Relaxed crystal structures

LaPdGeSi2 (I4mm), relaxed in r2SCAN:
{"group": "I4mm", "cell": {"a": 4.407, "c": 9.826}, "sites": [["La", "2a", 0, 0, 0], ["Pd", "2a", 0, 0, 0.3427], ["Ge", "2a", 0, 0, 0.5988], ["Si", "4b", 0, 0.5, 0.2399]]}

CePdSi3 (I4mm), relaxed in r2SCAN:
{"group": "I4mm", "cell": {"a": 4.318, "c": 9.62}, "sites": [["Ce", "2a", 0, 0, 0], ["Pd", "2a", 0, 0, 0.3522], ["Si", "2a", 0, 0, 0.6036], ["Si", "4b", 0, 0.5, 0.2378]]}

ThNiSi3 (I4mm), relaxed in r2SCAN:
{"group": "I4mm", "cell": {"a": 4.212, "c": 9.27}, "sites": [["Th", "2a", 0, 0, 0], ["Ni", "2a", 0, 0, 0.3489], ["Si", "2a", 0, 0, 0.5989], ["Si", "4b", 0, 0.5, 0.2445]]}
